Relaxed crystal structures

Ti3WC4 (P63/mmc), relaxed in PBEsol:
{"group": "P6_3/mmc", "cell": {"a": 3.022, "c": 20.072}, "sites": [["Ti", "2a", 0, 0, 0], ["Ti", "4f", "2/3", "1/3", 0.1244], ["W", "2c", "1/3", "2/3", 0.25], ["C", "4f", "1/3", "2/3", 0.0622], ["C", "4e", 0, 0, 0.1866]]}

Ti3WC4 (P63/mmc), relaxed in r2SCAN:
{"group": "P6_3/mmc", "cell": {"a": 3.025, "c": 40.954}, "sites": [["Ti", "4f", "1/3", "2/3", 0.0306], ["Ti", "4e", 0, 0, 0.0919], ["Ti", "4f", "2/3", "1/3", 0.1535], ["W", "4f", "1/3", "2/3", 0.2158], ["C", "2a", 0, 0, 0], ["C", "4f", "2/3", "1/3", 0.0615], ["C", "4f", "1/3", "2/3", 0.1231], ["C", "4e", 0, 0, 0.1848], ["C", "2b", 0, 0, 0.25]]}
